Relaxed structures from a DFT study of an adatom of H on free-standing monolayer WS2 (2H) under 4% biaxial tension

They can include metastable forms and reference structures, such as a clean host or a free molecule. Learned potentials proposed many of the starting structures, and made any amorphous part.

A slab (HS72W36, charge +2, net moment 1 μB), relaxed in r2SCAN+rVV10:
109
Lattice="19.7807 0 0 -9.8903 17.1306 0 0 0 19" pbc="T T F"
S 0.013 1.914 7.356
S 3.302 1.906 7.357
S 6.595 1.905 7.351
S 9.888 1.905 7.351
S 13.181 1.906 7.358
S 16.47 1.914 7.356
S -1.649 4.755 7.357
S 1.653 4.761 7.352
S 4.948 4.758 7.351
S 8.241 4.758 7.351
S 11.535 4.758 7.351
S 14.83 4.761 7.353
S -3.298 7.611 7.351
S 0 7.612 7.351
S 3.298 7.612 7.351
S 6.594 7.61 7.351
S 9.889 7.61 7.351
S 13.185 7.612 7.351
S -4.948 10.468 7.351
S -1.649 10.468 7.351
S 1.65 10.468 7.351
S 4.944 10.462 7.353
S 8.241 10.461 7.358
S 11.539 10.462 7.352
S -6.597 13.325 7.356
S -3.298 13.325 7.351
S 0 13.325 7.351
S 3.299 13.325 7.357
S 6.591 13.307 7.356
S 9.893 13.307 7.356
S -8.227 16.184 7.356
S -4.94 16.181 7.352
S -1.649 16.181 7.351
S 1.643 16.181 7.353
S 4.929 16.184 7.356
S 8.241 16.179 7.431
W 0.063 0.036 8.89
W 3.311 0.001 8.88
W 6.596 0.003 8.873
W 9.887 0.003 8.873
W 13.172 0.001 8.881
W 16.42 0.036 8.891
W -1.649 2.853 8.88
W 1.657 2.866 8.88
W 4.952 2.859 8.875
W 8.241 2.856 8.873
W 11.531 2.859 8.875
W 14.826 2.866 8.881
W 0.003 5.711 8.874
W 3.301 5.711 8.873
W 6.594 5.709 8.873
W 9.889 5.709 8.873
W 13.182 5.711 8.873
W 16.48 5.711 8.874
W -1.649 8.564 8.871
W 1.649 8.564 8.871
W 4.946 8.56 8.873
W 8.241 8.557 8.875
W 11.537 8.56 8.873
W 14.834 8.564 8.871
W -3.298 11.42 8.87
W 0 11.42 8.871
W 3.297 11.416 8.874
W 6.587 11.407 8.881
W 9.896 11.407 8.88
W 13.186 11.416 8.873
W 8.242 14.202 8.89
W -8.243 14.276 8.879
W -4.943 14.277 8.873
W -1.649 14.276 8.871
W 1.645 14.277 8.874
W 4.946 14.276 8.88
S 8.242 16.179 10.29
S 0.015 1.93 10.41
S 3.309 1.91 10.399
S 6.597 1.905 10.395
S 9.886 1.905 10.396
S 13.175 1.91 10.4
S 16.468 1.93 10.41
S -1.649 4.762 10.394
S 1.654 4.769 10.398
S 4.949 4.76 10.395
S 8.241 4.758 10.394
S 11.534 4.76 10.396
S 14.829 4.769 10.398
S -3.298 7.614 10.392
S 0 7.614 10.392
S 3.297 7.613 10.393
S 6.593 7.608 10.396
S 9.89 7.609 10.396
S 13.186 7.613 10.393
S -4.945 10.467 10.392
S -1.649 10.468 10.39
S 1.647 10.467 10.392
S 4.939 10.458 10.398
S 8.242 10.454 10.4
S 11.544 10.458 10.398
S -6.591 13.322 10.394
S -3.296 13.323 10.392
S -0.002 13.323 10.392
S 3.293 13.322 10.394
S 6.578 13.297 10.409
S 9.906 13.296 10.409
S -8.211 16.178 10.409
S -4.934 16.178 10.398
S -1.649 16.179 10.393
S 1.636 16.178 10.398
S 4.914 16.178 10.409
H 8.243 16.179 11.649

A slab (HS72W36, charge +1), relaxed in r2SCAN+rVV10:
109
Lattice="19.7807 0 0 -9.8903 17.1306 0 0 0 19" pbc="T T F"
S 0.014 1.916 7.36
S 3.305 1.907 7.363
S 6.597 1.906 7.357
S 9.888 1.905 7.357
S 13.18 1.907 7.363
S 16.471 1.916 7.36
S -1.648 4.758 7.361
S 1.654 4.763 7.358
S 4.949 4.759 7.357
S 8.243 4.758 7.357
S 11.536 4.759 7.357
S 14.831 4.763 7.358
S -3.297 7.613 7.356
S 0.001 7.614 7.356
S 3.298 7.613 7.356
S 6.595 7.61 7.357
S 9.89 7.61 7.357
S 13.187 7.613 7.356
S -4.945 10.468 7.356
S -1.648 10.468 7.356
S 1.649 10.468 7.356
S 4.944 10.461 7.358
S 8.243 10.46 7.363
S 11.541 10.461 7.358
S -6.593 13.324 7.362
S -3.296 13.324 7.356
S 0 13.324 7.356
S 3.297 13.324 7.362
S 6.59 13.305 7.36
S 9.896 13.305 7.36
S -8.223 16.184 7.36
S -4.938 16.181 7.358
S -1.648 16.18 7.357
S 1.642 16.18 7.358
S 4.928 16.184 7.36
S 8.243 16.179 7.428
W 0.064 0.037 8.892
W 3.313 0.001 8.886
W 6.598 0.003 8.881
W 9.887 0.003 8.881
W 13.172 0.001 8.886
W 16.421 0.037 8.893
W -1.648 2.855 8.885
W 1.657 2.868 8.886
W 4.953 2.859 8.882
W 8.243 2.856 8.881
W 11.532 2.859 8.882
W 14.828 2.868 8.886
W -3.3 5.713 8.881
W 0.004 5.713 8.881
W 3.302 5.712 8.881
W 6.595 5.709 8.88
W 9.89 5.709 8.88
W 13.183 5.712 8.88
W -4.945 8.565 8.879
W -1.648 8.565 8.878
W 1.649 8.565 8.879
W 4.946 8.56 8.881
W 8.243 8.557 8.882
W 11.539 8.56 8.88
W -6.592 11.416 8.881
W -3.296 11.42 8.878
W 0.001 11.42 8.879
W 3.296 11.416 8.881
W 6.587 11.407 8.886
W 9.898 11.407 8.886
W 8.243 14.202 8.893
W -8.241 14.275 8.885
W -4.94 14.277 8.881
W -1.648 14.275 8.879
W 1.645 14.277 8.881
W 4.945 14.275 8.885
S 8.243 16.179 10.286
S 0.016 1.93 10.415
S 3.31 1.91 10.407
S 6.598 1.905 10.405
S 9.887 1.905 10.405
S 13.176 1.91 10.407
S 16.469 1.93 10.414
S -1.648 4.763 10.402
S 1.655 4.77 10.406
S 4.95 4.761 10.405
S 8.243 4.758 10.404
S 11.536 4.761 10.405
S 14.83 4.77 10.406
S -3.296 7.615 10.403
S 0.001 7.616 10.403
S 3.297 7.613 10.403
S 6.594 7.609 10.405
S 9.891 7.609 10.405
S 13.188 7.613 10.403
S -4.943 10.467 10.403
S -1.648 10.468 10.401
S 1.647 10.467 10.403
S 4.939 10.458 10.406
S 8.243 10.455 10.407
S 11.546 10.458 10.406
S -6.589 13.321 10.402
S -3.294 13.322 10.403
S -0.001 13.322 10.403
S 3.293 13.321 10.402
S 6.579 13.297 10.414
S 9.907 13.297 10.414
S -8.211 16.178 10.415
S -4.932 16.178 10.406
S -1.648 16.179 10.403
S 1.636 16.178 10.406
S 4.915 16.178 10.414
H 8.245 16.18 11.644

A slab (HS72W36, net moment 1 μB), relaxed in r2SCAN+rVV10:
109
Lattice="19.7807 0 0 -9.8903 17.1306 0 0 0 19" pbc="T T F"
S 0.015 1.922 7.37
S 3.305 1.91 7.374
S 6.598 1.905 7.369
S 9.889 1.906 7.37
S 13.179 1.908 7.376
S 16.47 1.92 7.368
S -1.649 4.762 7.374
S 1.655 4.766 7.369
S 4.95 4.76 7.37
S 8.242 4.758 7.37
S 11.536 4.759 7.37
S 14.831 4.766 7.37
S -3.297 7.615 7.368
S 0.001 7.615 7.368
S 3.297 7.614 7.369
S 6.594 7.609 7.371
S 9.891 7.609 7.37
S 13.187 7.612 7.37
S -4.943 10.467 7.369
S -1.648 10.468 7.368
S 1.648 10.467 7.369
S 4.942 10.459 7.37
S 8.241 10.458 7.375
S 11.542 10.459 7.372
S -6.589 13.321 7.372
S -3.294 13.322 7.369
S -0.001 13.323 7.368
S 3.294 13.322 7.374
S 6.585 13.301 7.371
S 9.9 13.302 7.372
S -8.218 16.181 7.371
S -4.935 16.18 7.371
S -1.647 16.179 7.369
S 1.64 16.179 7.37
S 4.923 16.182 7.368
S 8.241 16.179 7.441
W 0.071 0.041 8.896
W 3.314 0.004 8.894
W 6.6 0.002 8.89
W 9.887 0.002 8.891
W 13.171 -0.001 8.896
W 16.411 0.042 8.897
W -1.651 2.858 8.892
W 1.66 2.872 8.894
W 4.953 2.858 8.892
W 8.243 2.856 8.891
W 11.532 2.859 8.893
W 14.828 2.869 8.895
W -3.3 5.716 8.891
W 0.005 5.715 8.89
W 3.301 5.714 8.891
W 6.596 5.709 8.891
W 9.89 5.709 8.892
W 13.183 5.711 8.891
W -4.944 8.564 8.89
W -1.648 8.566 8.889
W 1.649 8.565 8.889
W 4.944 8.56 8.891
W 8.243 8.556 8.893
W 11.54 8.558 8.892
W -6.589 11.416 8.891
W -3.295 11.419 8.889
W 0 11.42 8.889
W 3.295 11.414 8.891
W 6.584 11.402 8.896
W 9.896 11.404 8.896
W 8.241 14.194 8.897
W -8.234 14.271 8.893
W -4.939 14.273 8.89
W -1.647 14.275 8.889
W 1.642 14.275 8.891
W 4.942 14.276 8.893
S 8.242 16.18 10.274
S 0.016 1.932 10.417
S 3.309 1.912 10.413
S 6.598 1.904 10.413
S 9.887 1.905 10.413
S 13.176 1.91 10.413
S 16.47 1.931 10.421
S -1.648 4.765 10.408
S 1.655 4.771 10.414
S 4.949 4.761 10.412
S 8.242 4.758 10.413
S 11.536 4.76 10.414
S 14.831 4.77 10.414
S -3.296 7.616 10.411
S 0 7.616 10.41
S 3.296 7.614 10.412
S 6.593 7.608 10.413
S 9.892 7.608 10.414
S 13.188 7.613 10.412
S -4.941 10.467 10.41
S -1.648 10.468 10.409
S 1.646 10.467 10.41
S 4.937 10.456 10.415
S 8.24 10.454 10.414
S 11.547 10.457 10.413
S -6.586 13.32 10.41
S -3.293 13.321 10.41
S -0.002 13.322 10.411
S 3.291 13.321 10.408
S 6.576 13.296 10.418
S 9.909 13.297 10.418
S -8.209 16.177 10.417
S -4.931 16.178 10.411
S -1.648 16.178 10.411
S 1.635 16.176 10.414
S 4.915 16.177 10.421
H 8.238 16.184 11.632

A slab (HS72W36, net moment 1 μB), relaxed in r2SCAN+rVV10:
109
Lattice="19.7807 0 0 -9.8903 17.1306 0 0 0 19" pbc="T T F"
S 0.003 1.948 7.392
S 3.308 1.909 7.41
S 6.602 1.904 7.418
S 9.894 1.904 7.427
S 13.19 1.904 7.44
S -1.654 4.757 7.436
S 1.652 4.774 7.415
S 4.951 4.764 7.418
S 8.247 4.761 7.426
S 11.541 4.759 7.434
S 14.835 4.754 7.441
S -3.3 7.612 7.434
S -0.004 7.615 7.426
S 3.297 7.617 7.422
S 6.597 7.616 7.427
S 9.892 7.615 7.434
S 13.187 7.613 7.437
S -4.948 10.466 7.434
S -1.651 10.466 7.428
S 1.646 10.468 7.426
S 4.944 10.467 7.429
S 8.245 10.47 7.44
S 11.535 10.47 7.441
S -6.598 13.319 7.436
S -3.297 13.319 7.426
S -0.001 13.321 7.425
S 3.296 13.323 7.432
S -8.201 16.159 7.392
S -4.93 16.173 7.415
S -1.645 16.176 7.422
S 1.647 16.178 7.429
S 16.478 1.889 7.459
S 6.596 13.323 7.452
S 9.876 13.325 7.459
S 4.946 16.181 7.452
S 8.239 16.177 7.518
W 0.082 0.047 8.869
W 3.314 -0.001 8.93
W 6.598 0 8.941
W 9.887 -0.001 8.948
W 1.657 2.87 8.93
W 4.952 2.858 8.936
W 8.244 2.855 8.946
W 0.003 5.713 8.947
W 3.3 5.714 8.942
W 6.595 5.711 8.946
W 1.647 8.565 8.947
W 4.944 8.562 8.948
W -0.002 11.419 8.949
W -4.941 14.276 8.947
W -1.649 14.274 8.947
W 13.173 -0.001 8.961
W 16.451 -0.001 9.008
W -1.647 2.854 8.961
W 11.537 2.856 8.956
W 14.833 2.855 8.97
W -3.297 5.712 8.959
W 9.891 5.71 8.953
W 13.186 5.71 8.959
W -4.945 8.565 8.958
W -1.649 8.565 8.952
W 8.242 8.562 8.956
W 11.539 8.564 8.959
W -6.592 11.419 8.959
W -3.297 11.419 8.952
W 3.292 11.416 8.951
W 6.586 11.408 8.961
W 9.89 11.418 8.97
W 8.225 14.246 9.008
W -8.242 14.276 8.961
W 1.643 14.273 8.951
W 4.934 14.268 8.964
S 0.019 1.898 10.45
S -8.236 16.198 10.45
S 3.303 1.906 10.45
S 6.593 1.904 10.463
S 9.885 1.902 10.472
S 13.176 1.905 10.485
S 16.483 1.922 10.5
S -1.642 4.761 10.476
S 1.655 4.761 10.464
S 4.946 4.757 10.464
S 8.24 4.757 10.47
S 11.535 4.758 10.479
S 14.834 4.764 10.485
S -3.294 7.616 10.479
S 0.002 7.613 10.471
S 3.295 7.611 10.468
S 6.59 7.609 10.472
S 9.889 7.61 10.479
S 13.187 7.613 10.481
S -4.942 10.469 10.479
S -1.648 10.468 10.473
S 1.644 10.465 10.471
S 4.934 10.457 10.476
S 8.238 10.458 10.485
S 11.543 10.464 10.485
S -6.587 13.327 10.476
S -3.296 13.325 10.471
S -0.005 13.321 10.471
S 3.283 13.315 10.478
S 6.565 13.288 10.495
S 9.906 13.313 10.5
S -4.939 16.183 10.464
S -1.651 16.178 10.468
S 1.633 16.174 10.475
S 4.9 16.171 10.495
S 8.096 16.095 10.646
H 7.226 15.592 11.608

A slab (HS72W36, net moment 1 μB), relaxed in r2SCAN+rVV10:
109
Lattice="19.7807 0 0 -9.8903 17.1306 0 0 0 19" pbc="T T F"
S 6.598 1.904 7.835
S 9.891 1.906 7.83
S 13.184 1.905 7.835
S -1.652 4.768 7.842
S 1.654 4.768 7.842
S 4.949 4.76 7.835
S 8.244 4.759 7.829
S 11.538 4.759 7.829
S 14.833 4.76 7.835
S -3.298 7.618 7.829
S 0.001 7.619 7.832
S 3.299 7.618 7.828
S 6.597 7.612 7.829
S 9.891 7.611 7.829
S 13.185 7.612 7.83
S -4.941 10.465 7.829
S -1.647 10.469 7.828
S 1.648 10.469 7.828
S 4.943 10.465 7.828
S 8.242 10.464 7.835
S 11.54 10.464 7.835
S -6.587 13.315 7.843
S -3.291 13.32 7.832
S 0.001 13.322 7.828
S 3.292 13.321 7.831
S 6.588 13.315 7.841
S -4.934 16.177 7.842
S -1.643 16.177 7.829
S 1.644 16.178 7.828
S 4.936 16.178 7.842
S 0.001 1.904 7.909
S 3.3 1.904 7.851
S 16.482 1.905 7.851
S 9.891 13.32 7.851
S -8.243 16.179 7.91
S 8.244 16.179 7.909
W 3.339 0.007 9.38
W 6.609 -0.001 9.355
W 9.891 0 9.35
W 13.173 -0.001 9.355
W 16.444 0.008 9.378
W 1.677 2.888 9.379
W 4.953 2.859 9.361
W 8.246 2.858 9.352
W 11.536 2.858 9.352
W 14.829 2.859 9.361
W 18.105 2.888 9.379
W -3.303 5.724 9.356
W 0.001 5.725 9.359
W 3.305 5.724 9.355
W 6.599 5.711 9.352
W 9.891 5.71 9.351
W 13.183 5.711 9.352
W -4.945 8.564 9.351
W -1.649 8.57 9.351
W 1.651 8.57 9.351
W 4.947 8.565 9.35
W 8.244 8.56 9.352
W 11.538 8.56 9.352
W -6.585 11.407 9.356
W -3.292 11.416 9.351
W 0.001 11.42 9.35
W 3.294 11.416 9.351
W 6.586 11.407 9.355
W 9.891 11.412 9.361
W 8.228 14.235 9.378
W 11.553 14.235 9.38
W -4.931 14.267 9.359
W -1.643 14.274 9.351
W 1.644 14.274 9.351
W 4.933 14.268 9.358
W 0.001 0.001 9.477
S 3.32 1.916 10.897
S 6.606 1.905 10.876
S 9.891 1.905 10.872
S 13.175 1.905 10.876
S 16.462 1.916 10.897
S 0.001 2.036 10.907
S -1.66 4.795 10.885
S 1.662 4.795 10.885
S 4.954 4.767 10.876
S 8.245 4.76 10.874
S 11.537 4.76 10.874
S 14.828 4.767 10.876
S -3.299 7.623 10.875
S 0.001 7.627 10.874
S 3.3 7.623 10.874
S 6.596 7.612 10.872
S 9.891 7.61 10.874
S 13.186 7.612 10.873
S -4.938 10.461 10.875
S -1.646 10.469 10.873
S 1.647 10.469 10.873
S 4.939 10.461 10.874
S 8.238 10.457 10.876
S 11.543 10.456 10.876
S -6.568 13.295 10.885
S -3.284 13.316 10.875
S 0.001 13.321 10.873
S 3.286 13.317 10.874
S 6.568 13.295 10.885
S 9.89 13.297 10.897
S -8.127 16.112 10.908
S 8.128 16.112 10.907
S -4.907 16.171 10.885
S -1.638 16.176 10.874
S 1.64 16.176 10.874
S 4.909 16.171 10.884
H 0.003 -0.001 11.172

A slab (HS72W36, charge +1), relaxed in HSE06:
109
Lattice="19.7116 0 0 -9.8558 17.0708 0 0 0 19" pbc="T T F"
S 0.014 1.909 7.368
S 3.292 1.901 7.371
S 6.573 1.899 7.363
S 9.854 1.899 7.363
S 13.135 1.901 7.369
S 16.413 1.91 7.367
S -1.643 4.741 7.368
S 1.648 4.747 7.365
S 4.931 4.742 7.363
S 8.214 4.742 7.363
S 11.496 4.743 7.363
S 14.779 4.748 7.364
S -3.285 7.587 7.362
S 0.001 7.587 7.362
S 3.286 7.586 7.363
S 6.572 7.584 7.362
S 9.855 7.584 7.362
S 13.141 7.587 7.362
S -4.927 10.432 7.362
S -1.642 10.432 7.362
S 1.643 10.432 7.362
S 4.925 10.425 7.363
S 8.214 10.424 7.369
S 11.502 10.425 7.364
S -6.57 13.278 7.368
S -3.284 13.278 7.362
S 0 13.278 7.362
S 3.286 13.278 7.367
S 6.566 13.259 7.366
S 9.861 13.258 7.366
S -8.195 16.128 7.368
S -4.92 16.124 7.365
S -1.642 16.123 7.363
S 1.636 16.124 7.364
S 4.91 16.128 7.367
S 8.213 16.122 7.437
W 0.062 0.035 8.897
W 3.301 0 8.889
W 6.575 0.003 8.883
W 9.853 0.002 8.882
W 13.126 0 8.888
W 16.365 0.036 8.895
W -1.643 2.845 8.888
W 4.935 2.849 8.884
W 8.214 2.846 8.882
W 11.492 2.849 8.884
W 1.65 2.858 8.889
W 14.777 2.859 8.888
W -3.288 5.694 8.882
W 0.003 5.694 8.883
W 3.29 5.692 8.882
W 6.572 5.69 8.882
W 9.855 5.69 8.881
W 13.137 5.692 8.882
W -4.927 8.535 8.88
W -1.642 8.535 8.88
W 1.643 8.536 8.88
W 4.929 8.531 8.881
W 8.213 8.528 8.883
W 11.498 8.531 8.881
W -6.569 11.376 8.882
W -3.285 11.381 8.88
W 0.001 11.381 8.88
W 3.284 11.376 8.882
W 6.563 11.367 8.887
W 9.864 11.367 8.887
W -8.213 14.225 8.888
W -4.923 14.227 8.883
W -1.642 14.225 8.881
W 1.638 14.227 8.882
W 4.928 14.226 8.886
W 8.214 14.153 8.894
S 8.212 16.121 10.285
S 0.015 1.925 10.413
S 3.297 1.904 10.405
S 6.575 1.899 10.402
S 9.852 1.899 10.402
S 13.13 1.904 10.403
S 16.411 1.925 10.412
S -1.643 4.747 10.399
S 4.932 4.745 10.402
S 8.214 4.742 10.4
S 11.495 4.745 10.401
S 1.649 4.755 10.403
S 14.778 4.754 10.403
S -3.285 7.589 10.399
S 0 7.59 10.399
S 3.285 7.587 10.399
S 6.57 7.583 10.401
S 9.856 7.583 10.401
S 13.142 7.587 10.399
S -4.926 10.431 10.399
S -1.642 10.432 10.397
S 1.641 10.431 10.399
S 4.92 10.422 10.402
S 8.213 10.418 10.403
S 11.506 10.421 10.403
S 6.554 13.25 10.41
S 9.872 13.249 10.412
S -6.565 13.274 10.4
S -3.282 13.276 10.4
S -0.001 13.276 10.399
S 3.281 13.275 10.398
S -8.181 16.121 10.412
S -4.914 16.121 10.404
S -1.642 16.122 10.4
S 1.63 16.121 10.403
S 4.896 16.121 10.411
H 8.209 16.121 11.638

A slab (HS72W36, net moment 1 μB), relaxed in HSE06:
109
Lattice="19.7116 0 0 -9.8558 17.0708 0 0 0 19" pbc="T T F"
S 0.015 1.916 7.379
S 3.293 1.904 7.382
S 6.574 1.899 7.376
S 9.854 1.9 7.376
S 13.134 1.903 7.383
S 16.411 1.915 7.375
S -1.643 4.745 7.381
S 4.932 4.743 7.377
S 8.213 4.742 7.376
S 11.495 4.743 7.376
S 1.648 4.751 7.375
S 14.779 4.751 7.376
S -3.286 7.589 7.374
S 0 7.589 7.374
S 3.284 7.588 7.375
S 6.57 7.583 7.376
S 9.857 7.583 7.376
S 13.141 7.586 7.375
S -4.925 10.431 7.375
S -1.643 10.433 7.374
S 1.64 10.431 7.375
S 4.923 10.423 7.376
S 8.212 10.422 7.381
S 11.502 10.423 7.378
S -6.567 13.276 7.38
S -3.283 13.276 7.375
S -0.002 13.277 7.374
S 3.281 13.277 7.38
S 6.56 13.254 7.379
S 9.866 13.255 7.38
S -8.19 16.126 7.379
S -4.918 16.124 7.379
S -1.642 16.124 7.376
S 1.633 16.123 7.377
S 4.905 16.127 7.375
S 8.211 16.124 7.452
W 0.07 0.042 8.901
W 3.301 0.003 8.898
W 6.577 0.003 8.892
W 9.852 0.003 8.892
W 13.125 0 8.897
W 16.353 0.043 8.901
W -1.646 2.847 8.895
W 4.936 2.849 8.894
W 8.214 2.847 8.892
W 11.491 2.85 8.894
W 1.652 2.865 8.897
W 14.777 2.863 8.897
W -3.289 5.697 8.892
W 0.004 5.696 8.892
W 3.288 5.694 8.892
W 6.572 5.689 8.892
W 9.855 5.689 8.892
W 13.137 5.693 8.892
W -4.927 8.535 8.891
W -1.643 8.536 8.89
W 1.642 8.536 8.891
W 4.925 8.53 8.892
W 8.214 8.527 8.893
W 11.5 8.529 8.892
W -6.566 11.377 8.892
W -3.283 11.38 8.89
W -0.001 11.381 8.89
W 3.283 11.375 8.892
W 6.56 11.361 8.896
W 9.862 11.363 8.897
W 8.212 14.145 8.9
W -8.205 14.223 8.895
W -4.921 14.223 8.892
W -1.642 14.225 8.891
W 1.635 14.225 8.892
W 4.922 14.228 8.894
S 8.211 16.122 10.274
S 0.016 1.929 10.416
S 3.296 1.907 10.41
S 6.575 1.898 10.41
S 9.853 1.899 10.409
S 13.13 1.905 10.409
S 16.41 1.927 10.418
S -1.644 4.749 10.404
S 4.932 4.745 10.408
S 8.213 4.742 10.408
S 11.495 4.744 10.409
S 1.648 4.757 10.411
S 14.779 4.756 10.411
S -3.285 7.59 10.407
S 0 7.591 10.407
S 3.283 7.588 10.408
S 6.569 7.582 10.408
S 9.858 7.582 10.409
S 13.142 7.587 10.408
S -4.924 10.431 10.406
S -1.643 10.432 10.406
S 1.639 10.431 10.406
S 4.919 10.42 10.41
S 8.211 10.417 10.41
S 11.507 10.42 10.409
S 6.55 13.247 10.413
S 9.875 13.249 10.414
S -6.563 13.274 10.407
S -3.281 13.275 10.407
S -0.003 13.276 10.407
S 3.278 13.275 10.405
S -8.179 16.12 10.416
S -4.913 16.121 10.409
S -1.642 16.123 10.408
S 1.629 16.12 10.41
S 4.894 16.121 10.418
H 8.204 16.125 11.626

A slab (HS72W36, net moment 1 μB), relaxed in HSE06:
109
Lattice="19.7116 0 0 -9.8558 17.0708 0 0 0 19" pbc="T T F"
S 0.001 1.949 7.394
S 3.297 1.903 7.413
S 6.579 1.898 7.421
S 9.86 1.898 7.431
S 13.143 1.898 7.446
S -1.65 4.741 7.441
S 4.933 4.748 7.421
S 8.218 4.744 7.429
S 11.501 4.743 7.438
S 14.783 4.738 7.447
S 1.645 4.76 7.418
S -3.289 7.585 7.439
S -0.004 7.589 7.43
S 3.285 7.592 7.426
S 6.574 7.59 7.431
S 9.858 7.589 7.438
S 13.14 7.586 7.442
S -4.931 10.429 7.439
S -1.646 10.43 7.433
S 1.639 10.432 7.429
S 4.926 10.431 7.433
S 8.216 10.433 7.446
S 11.495 10.433 7.447
S -6.575 13.271 7.441
S -3.286 13.272 7.43
S -0.002 13.275 7.429
S 3.284 13.276 7.436
S -8.167 16.097 7.394
S -4.911 16.115 7.418
S -1.639 16.119 7.426
S 1.641 16.122 7.433
S 16.418 1.882 7.467
S 6.574 13.276 7.458
S 9.839 13.277 7.466
S 4.929 16.125 7.458
S 8.21 16.121 7.526
W 6.576 0 8.94
W 9.852 -0.001 8.947
W 0.088 0.051 8.862
W 4.935 2.849 8.934
W 8.215 2.846 8.944
W 1.651 2.863 8.927
W 0.002 5.694 8.947
W 3.288 5.695 8.94
W 6.572 5.691 8.944
W 1.641 8.535 8.946
W 4.926 8.533 8.947
W -0.003 11.379 8.948
W -4.924 14.226 8.947
W -1.643 14.224 8.946
W -6.551 17.069 8.927
W 13.125 -0.001 8.961
W 16.391 0 9.012
W -1.645 2.846 8.962
W 11.496 2.846 8.956
W 14.78 2.846 8.972
W -3.286 5.693 8.96
W 9.856 5.69 8.953
W 13.14 5.69 8.96
W -4.928 8.535 8.958
W -1.644 8.535 8.952
W 8.213 8.532 8.956
W 11.498 8.534 8.96
W -6.569 11.378 8.96
W -3.286 11.379 8.952
W 3.28 11.376 8.95
W 6.562 11.367 8.961
W 9.855 11.377 8.971
W -8.214 14.223 8.962
W 1.637 14.223 8.95
W 4.916 14.218 8.965
W 8.195 14.195 9.012
S 0.022 1.892 10.442
S 3.291 1.9 10.442
S -8.206 16.143 10.442
S 6.57 1.898 10.456
S 9.849 1.896 10.466
S 13.128 1.898 10.481
S 16.424 1.918 10.497
S -1.636 4.747 10.472
S 1.65 4.745 10.458
S 4.929 4.74 10.456
S 8.21 4.74 10.464
S 11.494 4.742 10.474
S 14.782 4.749 10.481
S -3.283 7.59 10.475
S 0.002 7.587 10.466
S 3.283 7.585 10.462
S 6.567 7.582 10.466
S 9.854 7.583 10.474
S 13.141 7.587 10.476
S -4.924 10.432 10.475
S -1.643 10.432 10.468
S 1.638 10.428 10.466
S 4.915 10.419 10.47
S 8.208 10.42 10.48
S 11.503 10.427 10.481
S 6.539 13.239 10.491
S -6.563 13.28 10.471
S -3.284 13.279 10.466
S -0.005 13.275 10.466
S 3.27 13.268 10.473
S 9.873 13.265 10.497
S -4.922 16.127 10.458
S -1.646 16.122 10.462
S 1.625 16.118 10.47
S 4.878 16.114 10.491
S 8.051 16.028 10.658
H 7.185 15.528 11.606

A slab (HS72W36, charge -1), relaxed in r2SCAN+rVV10:
109
Lattice="19.7807 0 0 -9.8903 17.1306 0 0 0 19" pbc="T T F"
S 3.309 1.91 7.416
S 6.604 1.904 7.431
S 9.897 1.902 7.445
S 0.004 1.958 7.385
S -1.653 4.762 7.442
S 1.651 4.775 7.424
S 4.951 4.766 7.431
S 8.248 4.761 7.442
S -0.005 7.619 7.439
S 3.296 7.618 7.437
S 6.597 7.619 7.444
S -1.652 10.466 7.443
S 1.644 10.468 7.442
S 4.942 10.468 7.447
S -6.595 13.318 7.442
S -3.295 13.317 7.439
S -0.003 13.32 7.442
S -8.195 16.155 7.386
S -4.93 16.172 7.424
S -1.645 16.175 7.437
S 1.647 16.175 7.447
S 13.195 1.901 7.458
S 16.485 1.877 7.485
S 14.838 4.746 7.463
S 11.545 4.757 7.453
S -3.301 7.612 7.451
S 9.893 7.618 7.453
S 13.187 7.613 7.455
S -4.949 10.466 7.451
S 8.245 10.475 7.458
S 11.53 10.476 7.463
S 3.293 13.321 7.45
S 6.594 13.328 7.48
S 9.868 13.335 7.484
S 4.951 16.176 7.481
S 8.217 16.163 7.513
W 0.062 0.04 8.817
W 1.649 2.865 8.93
W 4.952 2.858 8.943
W -6.585 17.126 8.93
W 6.597 -0.001 8.953
W 13.171 0 8.979
W 14.835 2.846 8.992
W -1.626 2.86 8.961
W 8.245 2.855 8.96
W 11.541 2.852 8.973
W -3.29 5.71 8.972
W 0 5.715 8.956
W 3.299 5.713 8.953
W 6.596 5.712 8.96
W 9.892 5.71 8.969
W 13.19 5.709 8.977
W -4.945 8.565 8.974
W -1.649 8.566 8.966
W 1.645 8.564 8.961
W 4.94 8.562 8.964
W 8.241 8.567 8.973
W 11.54 8.567 8.976
W -6.591 11.426 8.973
W -3.296 11.419 8.966
W -0.005 11.417 8.964
W 3.288 11.416 8.969
W 6.585 11.405 8.979
W 9.882 11.423 8.991
W -8.23 14.29 8.962
W -4.942 14.273 8.956
W -1.651 14.273 8.961
W 1.641 14.269 8.969
W 4.924 14.263 8.988
W 8.21 14.267 9.048
W -0.005 17.126 8.964
W 6.573 17.104 9.049
S 0.015 1.859 10.436
S 3.295 1.902 10.449
S -8.276 16.215 10.435
S 6.59 1.904 10.473
S 9.885 1.9 10.486
S 13.177 1.901 10.505
S 16.5 1.923 10.512
S -1.635 4.757 10.484
S 1.651 4.754 10.47
S 4.944 4.754 10.473
S 8.239 4.756 10.484
S 11.538 4.757 10.493
S 14.84 4.76 10.499
S -3.293 7.615 10.492
S 0.001 7.611 10.483
S 3.292 7.608 10.481
S 6.589 7.609 10.486
S 9.889 7.612 10.493
S 13.188 7.613 10.497
S -4.943 10.471 10.492
S -1.65 10.468 10.488
S 1.64 10.462 10.486
S 4.93 10.455 10.492
S 8.235 10.46 10.505
S 11.543 10.471 10.499
S -6.589 13.336 10.484
S -3.299 13.325 10.483
S -0.01 13.319 10.486
S 3.275 13.31 10.5
S 6.555 13.281 10.519
S 9.915 13.325 10.513
S -4.949 16.183 10.471
S -1.656 16.177 10.482
S 1.63 16.171 10.493
S 4.891 16.165 10.519
S 8.026 16.052 10.755
H 7.064 15.492 11.615
